Relaxed structures from a DFT study of these cases:
- N on Si's site near the interface of pseudomorphic Si0.75Ge0.25 on Si(001)
- N on Si's site with added H near the interface of pseudomorphic Si0.75Ge0.25 on Si(001)

They can include metastable forms and reference structures, such as a clean host or a free molecule. Learned potentials proposed many of the starting structures, and made any amorphous part.

A periodic cell (Ge30HNSi209, charge +1, net moment 1 μB), relaxed in r2SCAN:
241
Lattice="12.174 0 0 0 12.174 0 0 0 32.9198" pbc="T T T"
Si 7.902 0.597 0.689
Si 11.551 1.852 0.693
Si 3.027 3.029 0.712
Si 6.67 4.283 0.691
Ge 10.333 5.472 0.715
Si 1.818 6.681 0.711
Si 5.457 7.921 0.705
Ge 9.109 9.133 0.714
Ge 0.616 10.309 0.694
Si 4.257 11.562 0.716
Ge 0.006 0.027 2.091
Si 3.654 1.214 2.084
Ge 7.305 2.443 2.086
Si 10.964 3.633 2.108
Si 2.403 4.85 2.065
Si 6.1 6.107 2.057
Si 9.745 7.309 2.12
Si 1.225 8.48 2.11
Si 4.851 9.736 2.089
Si 8.467 10.978 2.09
Ge 4.246 5.497 3.443
Si 7.908 6.71 3.44
Si 1.86 0.61 3.471
Si 5.466 1.798 3.465
Si 9.16 3.029 3.48
Si 0.601 4.274 3.464
Si 11.577 7.895 3.479
Si 3.036 9.136 3.47
Si 6.666 10.353 3.463
Ge 10.303 11.568 3.5
Si 6.09 0.005 4.844
Si 3.615 7.322 4.847
Si 7.298 8.52 4.795
Si 10.976 9.712 4.833
Si 2.468 10.976 4.831
Si 9.724 1.245 4.898
Ge 1.214 2.436 4.874
Ge 4.872 3.628 4.881
Ge 8.535 4.88 4.856
Si 0.008 6.079 4.86
Si 7.891 0.643 6.228
Si 1.827 6.685 6.231
Ge 5.485 7.891 6.211
Ge 9.139 9.084 6.207
Ge 0.624 10.369 6.23
Si 4.265 11.618 6.208
Si 11.542 1.825 6.276
Si 3.036 3.052 6.29
Si 6.711 4.256 6.266
Si 10.387 5.466 6.254
Si 3.666 1.229 7.629
Si 7.313 2.445 7.626
Si 10.968 3.653 7.641
Si 2.439 4.881 7.631
Si 6.091 6.06 7.628
Si 9.734 7.254 7.621
Si 1.22 8.503 7.591
Ge 4.895 9.793 7.61
Ge 8.55 10.981 7.618
Si 0.011 0.03 7.653
Si 1.848 0.631 9.003
Si 5.488 1.862 8.989
Si 9.139 3.033 9.001
Si 0.623 4.268 9.006
Si 4.276 5.454 8.993
Si 7.918 6.655 8.977
Ge 11.567 7.919 9.007
Ge 3.02 9.148 9.008
Si 6.727 10.367 9.011
Si 10.386 11.58 9.032
Ge 6.143 0.043 10.391
Si 9.745 1.219 10.379
Si 1.265 2.457 10.368
Si 4.885 3.658 10.388
Si 8.508 4.85 10.355
Si 0.042 6.081 10.388
Ge 3.679 7.275 10.417
Ge 7.336 8.511 10.378
Si 10.97 9.766 10.415
Si 2.404 10.989 10.389
Ge 10.339 5.515 11.739
Si 7.972 0.648 11.815
Ge 11.602 1.803 11.757
Si 3.061 3.069 11.759
Si 6.716 4.263 11.755
Si 1.827 6.677 11.796
Si 5.527 7.878 11.798
Si 9.155 9.167 11.785
Si 0.625 10.349 11.775
Ge 4.256 11.582 11.777
Si 3.643 1.259 13.14
Si 9.722 7.344 13.146
Si 1.263 8.53 13.126
Si 7.354 2.486 13.159
Ge 10.973 3.67 13.186
Si 2.463 4.872 13.16
Si 6.137 6.069 13.158
Ge 4.933 9.713 13.198
Si 8.551 10.977 13.165
Si 0.027 12.139 13.171
Si 1.855 0.602 14.499
Ge 5.498 1.843 14.532
Si 0.657 4.266 14.538
Si 4.304 5.472 14.508
Si 7.941 6.71 14.545
Ge 11.578 7.954 14.514
Si 3.054 9.114 14.539
Si 10.368 11.56 14.532
Si 9.129 3.116 14.583
Si 6.784 10.348 14.594
Ge 9.732 1.231 15.915
Ge 1.244 2.421 15.925
Si 4.891 3.691 15.929
Ge 0.036 6.09 15.943
Si 3.727 7.301 15.867
Si 10.971 9.77 15.936
Si 2.484 10.972 15.861
Si 6.108 12.163 15.923
Si 8.559 4.947 15.977
Si 7.396 8.506 15.964
Si 0.648 10.414 17.221
Si 7.894 0.605 17.304
Si 11.567 1.822 17.317
Si 3.082 3.07 17.306
Si 6.718 4.282 17.291
Si 1.93 6.693 17.251
Si 5.521 7.923 17.268
Si 4.272 11.575 17.267
Si 10.388 5.534 17.406
Si 9.227 9.109 17.387
Si 1.497 8.631 18.434
Si 3.661 1.225 18.641
Si 7.298 2.437 18.65
Si 6.101 6.101 18.644
Si 4.913 9.757 18.618
Si 10.945 3.639 18.666
Si 2.447 4.895 18.663
Si 8.521 10.955 18.651
Si 0.01 12.163 18.656
Si 9.829 7.333 18.907
H 11.991 8.053 19.692
Si 1.812 0.666 20.001
Si 5.473 1.827 20.013
Si 9.13 2.984 20.02
Si 0.552 4.388 19.993
Si 4.271 5.497 20.019
Si 3.1 9.183 20.003
Si 6.708 10.341 20.016
Si 10.377 11.43 19.993
Si 7.896 6.671 20.07
N 11.172 7.78 20.297
Si 11.956 6.258 21.305
Si 10.886 9.472 21.304
Si 9.744 1.121 21.364
Si 1.171 2.513 21.357
Si 4.841 3.651 21.369
Si 8.473 4.805 21.39
Si 3.609 7.322 21.355
Si 7.238 8.5 21.394
Si 2.404 10.985 21.351
Si 6.066 12.164 21.367
Si 1.712 6.759 22.647
Si 0.559 10.25 22.641
Si 7.895 0.583 22.725
Si 11.543 1.813 22.708
Si 3.005 3.057 22.717
Si 6.649 4.236 22.749
Si 10.268 5.477 22.74
Si 5.414 7.906 22.749
Si 9.071 9.07 22.744
Si 4.229 11.567 22.726
Si 2.351 4.9 24.024
Si 12.13 12.119 24.019
Si 3.616 1.221 24.076
Si 7.279 2.41 24.09
Si 10.933 3.639 24.073
Si 6.044 6.077 24.094
Si 9.682 7.278 24.13
Si 1.189 8.523 24.099
Si 4.834 9.744 24.095
Si 8.507 10.939 24.083
Si 1.784 0.572 25.406
Si 5.444 1.814 25.442
Si 9.101 3.04 25.439
Si 0.575 4.259 25.432
Si 4.19 5.486 25.415
Si 6.673 10.333 25.444
Si 10.33 11.553 25.436
Si 7.857 6.678 25.477
Si 11.531 7.903 25.453
Si 3.016 9.13 25.456
Si 9.721 1.212 26.797
Si 1.184 2.413 26.774
Si 4.821 3.652 26.779
Si 8.486 4.851 26.818
Si 12.143 6.077 26.81
Si 3.619 7.299 26.805
Si 7.273 8.517 26.82
Si 10.932 9.734 26.81
Si 2.406 10.956 26.806
Si 6.061 12.164 26.803
Si 3.011 3.026 28.147
Si 7.889 0.604 28.159
Si 11.545 1.824 28.161
Si 6.648 4.25 28.16
Si 10.317 5.467 28.17
Si 1.799 6.689 28.168
Si 5.446 7.903 28.169
Si 9.106 9.129 28.172
Si 0.586 10.343 28.169
Si 4.236 11.558 28.166
Si 12.159 0 29.525
Si 3.633 1.215 29.526
Si 7.272 2.426 29.523
Si 10.937 3.646 29.534
Si 2.413 4.857 29.517
Si 6.056 6.077 29.527
Si 9.714 7.297 29.527
Si 1.2 8.519 29.53
Si 4.847 9.731 29.525
Si 8.501 10.959 29.53
Si 1.811 0.605 30.891
Si 5.455 1.821 30.898
Si 9.102 3.036 30.885
Si 0.597 4.258 30.89
Si 4.233 5.469 30.893
Si 7.883 6.691 30.883
Si 11.545 7.904 30.88
Si 3.032 9.12 30.892
Si 6.672 10.346 30.886
Si 10.333 11.572 30.885
Si 8.483 4.863 32.238
Si 0.006 6.093 32.246
Si 7.262 8.513 32.242
Si 10.94 9.735 32.222
Si 2.457 10.958 32.242
Si 9.727 1.218 32.258
Si 1.208 2.434 32.255
Si 4.844 3.649 32.263
Si 3.635 7.297 32.264
Si 6.072 12.168 32.259

A periodic cell (Ge30HNSi209, charge +1, net moment 1 μB), relaxed in r2SCAN:
241
Lattice="12.174 0 0 0 12.174 0 0 0 32.9198" pbc="T T T"
Si 7.912 0.604 0.686
Si 11.558 1.86 0.693
Si 3.035 3.038 0.712
Si 6.678 4.291 0.691
Ge 10.341 5.48 0.716
Si 1.829 6.69 0.711
Si 5.471 7.933 0.705
Ge 9.12 9.14 0.712
Ge 0.627 10.315 0.69
Si 4.268 11.571 0.713
Ge 0.011 0.03 2.088
Si 3.658 1.219 2.082
Ge 7.309 2.446 2.084
Si 10.966 3.637 2.108
Si 2.406 4.854 2.065
Si 6.105 6.112 2.056
Si 9.749 7.313 2.12
Si 1.23 8.485 2.109
Si 4.857 9.743 2.087
Si 8.472 10.981 2.088
Ge 4.251 5.495 3.441
Si 7.912 6.707 3.44
Si 1.863 0.609 3.469
Si 5.47 1.795 3.463
Si 9.163 3.026 3.481
Si 0.604 4.273 3.463
Si 11.582 7.893 3.478
Si 3.042 9.134 3.468
Si 6.672 10.35 3.463
Ge 10.308 11.565 3.498
Si 6.091 -0.001 4.842
Si 3.614 7.315 4.845
Si 7.296 8.511 4.795
Si 10.975 9.706 4.832
Si 2.468 10.97 4.827
Si 9.724 1.238 4.897
Ge 1.212 2.431 4.873
Ge 4.871 3.622 4.879
Ge 8.533 4.873 4.857
Si 0.006 6.074 4.861
Si 7.892 0.629 6.227
Si 1.827 6.673 6.23
Ge 5.482 7.873 6.211
Ge 9.138 9.069 6.205
Ge 0.624 10.357 6.226
Si 4.266 11.606 6.205
Si 11.541 1.814 6.276
Si 3.035 3.04 6.288
Si 6.71 4.242 6.267
Si 10.385 5.454 6.256
Si 0.008 0.013 7.649
Si 3.662 1.213 7.625
Si 7.309 2.426 7.625
Si 10.962 3.638 7.644
Si 2.434 4.866 7.63
Si 6.081 6.039 7.632
Si 9.724 7.237 7.623
Si 1.214 8.488 7.588
Ge 4.887 9.775 7.604
Ge 8.542 10.962 7.617
Si 1.846 0.608 8.999
Si 5.484 1.836 8.987
Si 9.131 3.013 9.003
Si 0.62 4.247 9.007
Si 4.266 5.424 9.001
Si 7.907 6.633 8.98
Ge 11.561 7.897 9.004
Ge 3.015 9.127 9.005
Si 6.717 10.339 9.007
Si 10.382 11.555 9.024
Ge 6.125 0.009 10.386
Si 9.738 1.188 10.37
Si 1.262 2.431 10.364
Si 4.873 3.619 10.396
Si 8.488 4.826 10.36
Si 0.031 6.058 10.387
Ge 3.667 7.252 10.414
Ge 7.318 8.486 10.383
Si 10.961 9.741 10.412
Si 2.396 10.963 10.388
Ge 11.599 1.765 11.742
Ge 10.326 5.485 11.736
Si 7.96 0.606 11.794
Si 3.054 3.01 11.773
Si 6.694 4.237 11.766
Si 1.818 6.646 11.793
Si 5.506 7.853 11.806
Si 9.145 9.137 11.779
Si 0.618 10.315 11.771
Ge 4.244 11.546 11.785
Si 7.332 2.432 13.135
Si 2.464 4.832 13.142
Si 9.705 7.313 13.142
Si 1.252 8.497 13.127
Si 3.613 1.192 13.178
Ge 10.96 3.626 13.164
Si 6.103 6.046 13.174
Ge 4.907 9.681 13.218
Si 8.534 10.943 13.156
Si 0.019 12.105 13.164
Ge 5.49 1.797 14.531
Si 9.108 3.052 14.544
Si 0.663 4.201 14.493
Si 4.267 5.45 14.535
Si 7.92 6.686 14.542
Ge 11.565 7.916 14.506
Si 10.358 11.531 14.509
Si 1.822 0.506 14.553
Si 3.026 9.075 14.566
Si 6.772 10.319 14.592
Ge 9.716 1.187 15.902
Ge 1.241 2.379 15.913
Si 4.897 3.655 15.918
Si 8.531 4.875 15.915
Ge 0.045 6.017 15.881
Si 3.673 7.273 15.918
Si 10.948 9.745 15.912
Si 6.084 12.119 15.933
Si 7.37 8.482 15.97
Si 2.404 10.86 15.965
Si 7.882 0.565 17.304
Si 11.565 1.767 17.292
Si 3.102 3.007 17.278
Si 6.72 4.259 17.28
Si 10.388 5.41 17.275
Si 1.865 6.625 17.29
Si 5.497 7.898 17.28
Si 4.242 11.519 17.279
Si 9.229 9.082 17.36
Si 0.548 10.244 17.355
Si 3.664 1.184 18.64
Si 7.307 2.421 18.641
Si 10.971 3.593 18.634
Si 2.513 4.826 18.635
Si 6.182 6.107 18.642
Si 4.789 9.69 18.644
Si 10.007 7.237 18.703
Si 1.055 8.312 18.704
Si 8.49 10.915 18.666
Si 12.16 12.129 18.664
N 11.702 7.522 19.704
Si 0.639 4.25 19.942
Si 1.816 0.615 19.995
Si 5.479 1.821 20.004
Si 9.124 3.061 20.001
Si 4.328 5.492 20.002
Si 8.046 6.736 20.017
Si 2.922 9.079 20.02
Si 6.635 10.326 20.009
Si 10.297 11.618 20.009
H 11.429 8.342 20.309
Si 12.15 6.183 21.102
Si 6.077 0 21.366
Si 9.715 1.263 21.385
Si 1.214 2.451 21.36
Si 4.877 3.655 21.361
Si 8.512 4.88 21.363
Si 3.668 7.306 21.36
Si 7.311 8.534 21.365
Si 2.414 10.965 21.361
Si 10.856 10.014 21.576
Si 10.369 5.577 22.613
Si 1.761 6.762 22.614
Si 7.894 0.626 22.732
Si 11.559 1.864 22.719
Si 3.035 3.069 22.711
Si 6.689 4.276 22.727
Si 5.483 7.926 22.724
Si 4.246 11.577 22.719
Si 9.073 9.172 22.784
Si 0.621 10.417 22.777
Si 10.974 3.736 24.025
Si 2.375 4.918 24.018
Si 12.166 0.069 24.122
Si 3.641 1.241 24.077
Si 7.296 2.457 24.087
Si 6.077 6.102 24.083
Si 9.739 7.328 24.074
Si 1.199 8.543 24.071
Si 4.865 9.757 24.081
Si 8.49 11.008 24.132
Si 5.465 1.849 25.441
Si 9.141 3.096 25.405
Si 0.599 4.299 25.43
Si 4.218 5.513 25.403
Si 7.91 6.709 25.436
Si 11.556 7.937 25.442
Si 3.034 9.145 25.432
Si 1.83 0.651 25.464
Si 6.666 10.375 25.47
Si 10.34 11.6 25.463
Si 6.065 0.032 26.818
Si 9.739 1.271 26.796
Si 1.21 2.479 26.809
Si 4.837 3.684 26.778
Si 8.513 4.888 26.8
Si 12.164 6.113 26.806
Si 3.639 7.324 26.795
Si 7.302 8.538 26.801
Si 10.951 9.763 26.809
Si 2.428 10.976 26.799
Si 6.672 4.28 28.146
Si 7.906 0.643 28.155
Si 11.562 1.858 28.169
Si 3.038 3.074 28.168
Si 10.338 5.494 28.164
Si 1.82 6.718 28.165
Si 5.473 7.922 28.154
Si 9.125 9.15 28.166
Si 0.607 10.367 28.165
Si 4.245 11.584 28.174
Si -0.001 0.022 29.522
Si 3.639 1.241 29.531
Si 7.283 2.457 29.522
Si 10.949 3.675 29.538
Si 2.43 4.895 29.531
Si 6.072 6.098 29.52
Si 9.729 7.319 29.523
Si 1.217 8.542 29.528
Si 4.868 9.748 29.516
Si 8.518 10.986 29.519
Si 1.82 0.624 30.894
Si 5.467 1.84 30.897
Si 9.114 3.056 30.886
Si 0.611 4.279 30.894
Si 4.254 5.493 30.898
Si 7.898 6.707 30.879
Si 11.56 7.921 30.877
Si 3.052 9.137 30.887
Si 6.69 10.365 30.879
Si 10.348 11.588 30.88
Si 8.491 4.878 32.238
Si 0.015 6.11 32.249
Si 7.274 8.528 32.237
Si 10.95 9.748 32.219
Si 2.469 10.971 32.238
Si 6.082 0.007 32.254
Si 9.735 1.231 32.254
Si 1.214 2.449 32.257
Si 4.852 3.664 32.263
Si 3.648 7.315 32.267

A periodic cell (Ge30HNSi209, charge +1, net moment 1 μB), relaxed in r2SCAN:
241
Lattice="12.174 0 0 0 12.174 0 0 0 32.9198" pbc="T T T"
Si 7.927 0.605 0.685
Si 11.579 1.856 0.684
Si 3.053 3.038 0.704
Si 6.693 4.293 0.685
Ge 10.358 5.478 0.711
Si 1.843 6.689 0.701
Si 5.485 7.935 0.701
Ge 9.136 9.14 0.711
Ge 0.642 10.314 0.684
Si 4.282 11.571 0.708
Ge 0.015 0.029 2.085
Si 3.662 1.221 2.078
Ge 7.311 2.449 2.082
Si 10.974 3.635 2.103
Si 2.412 4.856 2.059
Si 6.11 6.116 2.054
Si 9.754 7.313 2.119
Si 1.233 8.484 2.104
Si 4.86 9.745 2.086
Si 8.474 10.983 2.087
Ge 4.253 5.502 3.439
Si 7.914 6.715 3.44
Si 1.865 0.614 3.467
Si 5.471 1.802 3.462
Si 9.164 3.034 3.476
Si 0.607 4.279 3.459
Si 11.583 7.899 3.476
Si 3.042 9.14 3.465
Si 6.671 10.358 3.464
Ge 10.308 11.573 3.496
Si 6.079 0.008 4.847
Si 3.605 7.324 4.846
Si 7.287 8.522 4.799
Si 10.964 9.714 4.833
Si 2.457 10.977 4.828
Si 9.709 1.249 4.897
Ge 1.201 2.438 4.872
Ge 4.861 3.631 4.881
Ge 8.523 4.882 4.858
Si 12.171 6.081 4.86
Si 7.877 0.646 6.232
Si 1.815 6.684 6.231
Ge 5.471 7.886 6.216
Ge 9.126 9.087 6.211
Ge 0.61 10.371 6.227
Si 4.25 11.617 6.209
Si 11.522 1.832 6.273
Si 3.022 3.05 6.289
Si 6.698 4.256 6.271
Si 10.373 5.469 6.256
Si 12.151 0.033 7.648
Si 3.636 1.226 7.632
Si 7.283 2.445 7.637
Si 10.936 3.656 7.649
Si 2.409 4.877 7.634
Si 6.059 6.053 7.641
Si 9.702 7.254 7.628
Si 1.189 8.502 7.59
Ge 4.863 9.79 7.614
Ge 8.518 10.982 7.628
Si 1.806 0.634 8.998
Si 5.454 1.854 8.998
Si 9.106 3.037 9.014
Si 0.592 4.266 9.013
Si 4.238 5.437 9.007
Si 7.885 6.652 8.989
Ge 11.537 7.917 9.011
Ge 2.985 9.141 9.01
Si 6.691 10.36 9.019
Si 10.357 11.582 9.036
Ge 6.092 0.034 10.404
Si 9.709 1.22 10.389
Si 1.219 2.454 10.38
Si 4.826 3.635 10.413
Si 8.453 4.851 10.377
Si 12.17 6.078 10.397
Ge 3.625 7.265 10.422
Ge 7.284 8.507 10.396
Si 10.923 9.764 10.421
Si 2.338 10.987 10.378
Si 7.933 0.641 11.815
Ge 11.563 1.802 11.777
Si 2.998 3.044 11.798
Si 6.649 4.257 11.774
Ge 10.295 5.511 11.752
Si 1.776 6.67 11.811
Si 5.463 7.872 11.807
Si 9.111 9.163 11.794
Si 0.574 10.34 11.783
Ge 4.176 11.581 11.761
Si 1.191 8.521 13.144
Si 3.552 1.214 13.182
Si 7.299 2.473 13.162
Ge 10.924 3.673 13.208
Si 2.397 4.867 13.186
Si 6.038 6.06 13.181
Si 9.663 7.34 13.159
Ge 4.813 9.717 13.176
Si 8.5 10.975 13.175
Si 12.146 12.128 13.188
Ge 5.434 1.826 14.518
Si 7.862 6.694 14.526
Ge 11.515 7.942 14.541
Si 6.663 10.372 14.52
Si 1.776 0.523 14.579
Si 9.071 3.113 14.59
Si 0.603 4.269 14.576
Si 4.205 5.486 14.569
Si 2.97 9.096 14.568
Si 10.326 11.551 14.555
Si 7.203 8.523 15.84
Ge 9.689 1.236 15.929
Ge 1.196 2.405 15.938
Si 4.843 3.669 15.918
Si 6.026 12.153 15.912
Si 8.502 4.949 15.979
Ge 12.14 6.093 15.999
Si 3.566 7.307 15.96
Si 10.891 9.754 15.97
Si 2.351 10.865 15.984
Si 8.976 9.159 17.196
Si 7.822 0.619 17.282
Si 11.527 1.842 17.343
Si 3.061 3.032 17.298
Si 6.665 4.266 17.276
Si 5.424 7.914 17.258
Si 4.209 11.538 17.277
Si 10.288 5.595 17.428
Si 1.785 6.72 17.413
Si 0.534 10.233 17.42
Si 3.643 1.202 18.645
Si 7.282 2.445 18.647
Si 5.985 6.066 18.609
Si 4.844 9.732 18.635
Si 8.445 10.964 18.591
Si 10.927 3.694 18.683
Si 2.42 4.84 18.653
Si 9.518 7.497 18.729
Si 12.151 12.152 18.66
Si 1.123 8.424 18.968
Si 10.367 11.287 19.913
Si 1.808 0.642 20.009
Si 5.474 1.812 20.009
Si 9.149 2.941 20.012
Si 0.585 4.363 20.012
Si 4.222 5.467 20.02
Si 7.767 6.635 19.985
Si 6.675 10.315 19.999
Si 3.067 9.149 20.055
N 0.003 7.935 20.304
Si 10.63 8.851 20.428
Si 0.114 6.38 21.23
Si 9.805 1.033 21.323
Si 8.546 4.837 21.324
Si 1.218 2.501 21.36
Si 4.888 3.651 21.365
Si 3.682 7.313 21.392
Si 7.247 8.466 21.36
Si 2.493 11.011 21.38
Si 6.12 12.162 21.358
H 11.746 10.079 22.008
Si 9.243 8.975 22.49
Si 10.429 5.572 22.574
Si 7.967 0.568 22.698
Si 11.59 1.802 22.691
Si 3.065 3.053 22.725
Si 6.735 4.248 22.712
Si 1.87 6.722 22.747
Si 4.315 11.584 22.74
Si 5.482 7.902 22.765
Si 0.771 10.411 22.835
Si 8.655 10.864 23.931
Si 11.004 3.701 23.969
Si 9.775 7.287 24.034
Si 0.071 0.052 24.127
Si 3.693 1.236 24.089
Si 7.358 2.415 24.055
Si 2.463 4.876 24.084
Si 6.124 6.069 24.088
Si 1.282 8.53 24.128
Si 4.906 9.747 24.096
Si 5.536 1.827 25.43
Si 9.19 3.077 25.379
Si 0.625 4.264 25.412
Si 4.296 5.475 25.444
Si 7.961 6.691 25.424
Si 11.588 7.919 25.424
Si 6.808 10.318 25.366
Si 10.389 11.552 25.401
Si 1.889 0.642 25.477
Si 3.101 9.142 25.48
Si 9.776 1.229 26.747
Si 6.159 12.151 26.749
Si 1.247 2.464 26.808
Si 4.908 3.648 26.797
Si 8.559 4.865 26.783
Si 0.019 6.089 26.784
Si 3.694 7.301 26.813
Si 7.35 8.517 26.782
Si 10.988 9.744 26.79
Si 2.475 10.972 26.82
Si 7.955 0.624 28.13
Si 11.59 1.827 28.145
Si 4.326 11.565 28.143
Si 3.081 3.058 28.163
Si 6.731 4.264 28.153
Si 10.375 5.476 28.155
Si 1.851 6.697 28.151
Si 5.526 7.914 28.155
Si 9.165 9.137 28.155
Si 0.639 10.353 28.159
Si 0.025 0.007 29.515
Si 3.69 1.221 29.509
Si 7.326 2.434 29.513
Si 10.976 3.65 29.52
Si 2.462 4.881 29.523
Si 6.113 6.087 29.518
Si 9.758 7.304 29.514
Si 1.243 8.525 29.517
Si 4.906 9.739 29.512
Si 8.55 10.973 29.507
Si 1.858 0.611 30.872
Si 5.501 1.835 30.888
Si 9.146 3.043 30.882
Si 0.636 4.263 30.879
Si 4.283 5.49 30.889
Si 7.931 6.702 30.879
Si 11.586 7.91 30.87
Si 3.079 9.13 30.875
Si 6.722 10.361 30.875
Si 10.373 11.579 30.876
Si 1.239 2.438 32.242
Si 8.511 4.869 32.233
Si 0.032 6.097 32.238
Si 7.293 8.524 32.234
Si 10.966 9.74 32.214
Si 2.487 10.964 32.229
Si 6.101 0.004 32.25
Si 9.755 1.222 32.253
Si 4.873 3.66 32.254
Si 3.667 7.312 32.259
